Relaxed structures from a DFT study of an ordered alloy with Y on 1 of 2 Al sites in AlN (P63mc); wurtzite structure, neutral AlYN2 cell of symmetry P3m1, Y fills whole (0001) planes, in shear on (10-10) along [-12-10]

They can include metastable forms, forms that only their symmetry keeps from distorting, and reference structures, such as a clean host or a free molecule. Many lattices were held, and may come from another functional.

The crystal with its guest (AlYN2), relaxed in r2SCAN with the lattice free:
{"group": "P3m1", "cell": {"a": 3.465, "c": 5.481}, "sites": [["Al", "1a", 0, 0, 0.5064], ["N", "1a", 0, 0, 0.844], ["N", "1c", "2/3", "1/3", 0.4157], ["Y", "1c", "2/3", "1/3", 0.9879]]}

The crystal with its guest (1 Al, 2 N and 1 Y atoms), relaxed in r2SCAN with its shear strain held at 1.4% and its other strains free:
4
Lattice="-1.69 0.0006 3.0016 3.4641 0 0 -0.0161 5.4808 0" pbc="T T T"
N 1.737 2.279 1
Y 1.739 5.414 1
Al 0.02 2.776 2.001
N 0.008 4.626 2.001

The crystal with its guest (1 Al, 2 N and 1 Y atoms), relaxed in r2SCAN with its shear strain held at 3.5% and its other strains free:
4
Lattice="-1.6256 0.0042 3.006 3.4612 0 0 -0.0397 5.4772 0" pbc="T T T"
N 1.741 2.278 1.002
Y 1.748 5.411 0.998
Al 0.051 2.777 2.006
N 0.022 4.626 2.006

The crystal with its guest (1 Al, 2 N and 1 Y atoms), relaxed in r2SCAN with its shear strain held at 7% and its other strains free:
4
Lattice="-1.5164 0.0161 3.0205 3.4529 0 0 -0.0838 5.4642 0" pbc="T T T"
N 1.743 2.276 1.006
Y 1.759 5.4 0.993
Al 0.1 2.778 2.022
N 0.041 4.626 2.02

The crystal with its guest (1 Al, 2 N and 1 Y atoms), relaxed in r2SCAN with its shear strain held at 10.5% and its other strains free:
4
Lattice="-1.4049 0.0312 3.0422 3.44 0 0 -0.1213 5.4417 0" pbc="T T T"
N 1.748 2.272 1.01
Y 1.773 5.378 0.985
Al 0.151 2.777 2.047
N 0.063 4.622 2.043

The crystal with its guest (1 Al, 2 N and 1 Y atoms), relaxed in r2SCAN with its shear strain held at 14% and its other strains free:
4
Lattice="-1.2922 0.0437 3.0678 3.4246 0 0 -0.149 5.4111 0" pbc="T T T"
N 1.759 2.264 1.01
Y 1.795 5.344 0.977
Al 0.209 2.77 2.075
N 0.093 4.612 2.073

The crystal with its guest (1 Al, 2 N and 1 Y atoms), relaxed in r2SCAN with its shear strain held at 17.5% and its other strains free:
4
Lattice="-1.1864 0.0452 3.0954 3.4229 0 0 -0.1454 5.3639 0" pbc="T T T"
N 1.784 2.245 0.996
Y 1.848 5.285 0.974
Al 0.296 2.747 2.114
N 0.145 4.585 2.107

The crystal with its guest (1 Al, 2 N and 1 Y atoms), relaxed in r2SCAN with its shear strain held at 21% and its other strains free:
4
Lattice="-1.0942 0.0428 3.1222 3.4487 0 0 -0.1273 5.3151 0" pbc="T T T"
N 1.795 2.216 0.962
Y 1.93 5.224 0.973
N 0.214 4.556 2.138
Al 0.419 2.727 2.172

The crystal with its guest (1 Al, 2 N and 1 Y atoms), relaxed in r2SCAN with its shear strain held at 12.25% and its other strains free:
4
Lattice="-1.3487 0.0373 3.0546 3.4325 0 0 -0.1353 5.4274 0" pbc="T T T"
N 1.753 2.268 1.01
Y 1.784 5.362 0.981
Al 0.18 2.774 2.06
N 0.078 4.618 2.058

The crystal with its guest (1 Al, 2 N and 1 Y atoms), relaxed in r2SCAN with its shear strain held at 15.71% and its other strains free:
4
Lattice="-1.2403 0.0459 3.0802 3.4235 0 0 -0.1517 5.3908 0" pbc="T T T"
N 1.768 2.255 1.003
Y 1.817 5.32 0.975
Al 0.248 2.761 2.094
N 0.115 4.601 2.088

The crystal with its guest (AlYN2), relaxed in PBEsol with the lattice free:
{"group": "P3m1", "cell": {"a": 3.461, "c": 5.435}, "sites": [["Al", "1b", "1/3", "2/3", 0.5046], ["N", "1a", 0, 0, 0.4155], ["N", "1b", "1/3", "2/3", 0.8464], ["Y", "1a", 0, 0, 0.9875]]}

The crystal with its guest (1 Al, 2 N and 1 Y atoms), relaxed in PBEsol with its shear strain held at 1.4% and its other strains free:
4
Lattice="-1.6881 0.0005 2.9976 3.4602 0 0 -0.0164 5.4347 0" pbc="T T T"
N 1.735 2.258 0.999
Y 1.736 5.367 0.999
Al 0.019 2.743 1.999
N 0.008 4.6 1.999

The crystal with its guest (1 Al, 2 N and 1 Y atoms), relaxed in PBEsol with its shear strain held at 3.5% and its other strains free:
4
Lattice="-1.6234 0.0038 3.0024 3.4566 0 0 -0.0371 5.4311 0" pbc="T T T"
N 1.744 2.258 1
Y 1.747 5.364 0.997
Al 0.051 2.743 2.003
N 0.023 4.6 2.004

The crystal with its guest (1 Al, 2 N and 1 Y atoms), relaxed in PBEsol with its shear strain held at 7% and its other strains free:
4
Lattice="-1.5136 0.0144 3.0186 3.4468 0 0 -0.0756 5.4152 0" pbc="T T T"
N 1.753 2.256 1.004
Y 1.76 5.348 0.993
Al 0.101 2.742 2.019
N 0.044 4.597 2.02

The crystal with its guest (1 Al, 2 N and 1 Y atoms), relaxed in PBEsol with its shear strain held at 10.5% and its other strains free:
4
Lattice="-1.401 0.028 3.0426 3.4314 0 0 -0.1081 5.3892 0" pbc="T T T"
N 1.765 2.251 1.009
Y 1.775 5.32 0.987
Al 0.153 2.737 2.043
N 0.07 4.59 2.047

The crystal with its guest (1 Al, 2 N and 1 Y atoms), relaxed in PBEsol with its shear strain held at 14% and its other strains free:
4
Lattice="-1.2868 0.0416 3.0705 3.4127 0 0 -0.1339 5.3546 0" pbc="T T T"
N 1.781 2.243 1.013
Y 1.796 5.282 0.98
Al 0.208 2.727 2.069
N 0.099 4.578 2.079

The crystal with its guest (1 Al, 2 N and 1 Y atoms), relaxed in PBEsol with its shear strain held at 17.5% and its other strains free:
4
Lattice="-1.1721 0.0494 3.102 3.3931 0 0 -0.1425 5.3057 0" pbc="T T T"
N 1.807 2.231 1.013
Y 1.831 5.223 0.974
Al 0.272 2.704 2.099
N 0.14 4.552 2.118

The crystal with its guest (1 Al, 2 N and 1 Y atoms), relaxed in PBEsol with its shear strain held at 21% and its other strains free:
4
Lattice="-1.0598 0.0498 3.1327 3.3784 0 0 -0.1341 5.2437 0" pbc="T T T"
N 1.844 2.213 1.006
Y 1.883 5.145 0.968
Al 0.348 2.668 2.133
N 0.193 4.515 2.158

The crystal with its guest (1 Al, 2 N and 1 Y atoms), relaxed in PBEsol with its shear strain held at 15.75% and its other strains free:
4
Lattice="-1.2302 0.0457 3.0855 3.4043 0 0 -0.1403 5.3313 0" pbc="T T T"
N 1.792 2.237 1.012
Y 1.812 5.254 0.977
Al 0.24 2.717 2.085
N 0.118 4.566 2.097

The crystal with its guest (AlYN2), relaxed in RPBE with the lattice free:
{"group": "P3m1", "cell": {"a": 3.509, "c": 5.534}, "sites": [["Al", "1c", "2/3", "1/3", 0.5066], ["N", "1b", "1/3", "2/3", 0.4143], ["N", "1c", "2/3", "1/3", 0.8458], ["Y", "1b", "1/3", "2/3", 0.9873]]}

The crystal with its guest (1 Al, 2 N and 1 Y atoms), relaxed in RPBE with its shear strain held at 1.4% and its other strains free:
4
Lattice="-1.7118 0.0006 3.04 3.5087 0 0 -0.0109 5.5326 0" pbc="T T T"
N 1.762 2.292 1.013
Y 1.765 5.462 1.013
Al 0.025 2.803 2.027
N 0.012 4.68 2.027

The crystal with its guest (1 Al, 2 N and 1 Y atoms), relaxed in RPBE with its shear strain held at 3.5% and its other strains free:
4
Lattice="-1.6468 0.003 3.0443 3.5064 0 0 -0.0305 5.5291 0" pbc="T T T"
N 1.768 2.292 1.014
Y 1.777 5.459 1.012
Al 0.06 2.803 2.031
N 0.029 4.679 2.032

The crystal with its guest (1 Al, 2 N and 1 Y atoms), relaxed in RPBE with its shear strain held at 7% and its other strains free:
4
Lattice="-1.5373 0.0112 3.0584 3.5 0 0 -0.0614 5.5157 0" pbc="T T T"
N 1.779 2.288 1.015
Y 1.799 5.445 1.008
Al 0.12 2.802 2.047
N 0.059 4.677 2.046

The crystal with its guest (1 Al, 2 N and 1 Y atoms), relaxed in RPBE with its shear strain held at 10.5% and its other strains free:
4
Lattice="-1.4272 0.0193 3.0789 3.4926 0 0 -0.0848 5.4919 0" pbc="T T T"
N 1.793 2.281 1.013
Y 1.826 5.419 1.004
Al 0.185 2.796 2.071
N 0.093 4.668 2.07

The crystal with its guest (1 Al, 2 N and 1 Y atoms), relaxed in RPBE with its shear strain held at 14% and its other strains free:
4
Lattice="-1.3204 0.0267 3.1015 3.4917 0 0 -0.0976 5.4605 0" pbc="T T T"
N 1.808 2.268 1.003
Y 1.867 5.382 1
Al 0.263 2.787 2.104
N 0.136 4.654 2.096

The crystal with its guest (1 Al, 2 N and 1 Y atoms), relaxed in RPBE with its shear strain held at 17.5% and its other strains free:
4
Lattice="-1.2268 0.0305 3.1261 3.5172 0 0 -0.0894 5.4208 0" pbc="T T T"
N 1.817 2.244 0.973
Y 1.94 5.335 0.999
N 0.2 4.636 2.122
Al 0.378 2.776 2.158

The crystal with its guest (1 Al, 2 N and 1 Y atoms), relaxed in RPBE with its shear strain held at 12.25% and its other strains free:
4
Lattice="-1.3736 0.023 3.0898 3.4917 0 0 -0.093 5.4773 0" pbc="T T T"
N 1.8 2.275 1.008
Y 1.845 5.402 1.002
Al 0.223 2.792 2.087
N 0.113 4.662 2.082

The crystal with its guest (1 Al, 2 N and 1 Y atoms), relaxed in RPBE with its shear strain held at 15.75% and its other strains free:
4
Lattice="-1.2708 0.0291 3.1134 3.4988 0 0 -0.0996 5.4414 0" pbc="T T T"
N 1.813 2.258 0.991
Y 1.895 5.36 0.999
Al 0.312 2.781 2.128
N 0.162 4.645 2.109

The crystal with its guest (1 Al, 2 N and 1 Y atoms), relaxed in RPBE with its shear strain held at 16.63% and its other strains free:
4
Lattice="-1.2476 0.0294 3.12 3.5059 0 0 -0.0967 5.4299 0" pbc="T T T"
N 1.816 2.251 0.983
Y 1.914 5.345 0.999
Al 0.342 2.777 2.142
N 0.179 4.639 2.116

The crystal with its guest (1 Al, 2 N and 1 Y atoms), relaxed in RPBE with its shear strain held at 14.89% and its other strains free:
4
Lattice="-1.2947 0.0281 3.1078 3.4945 0 0 -0.1001 5.4503 0" pbc="T T T"
N 1.81 2.263 0.998
Y 1.879 5.37 1
Al 0.287 2.783 2.116
N 0.148 4.649 2.102
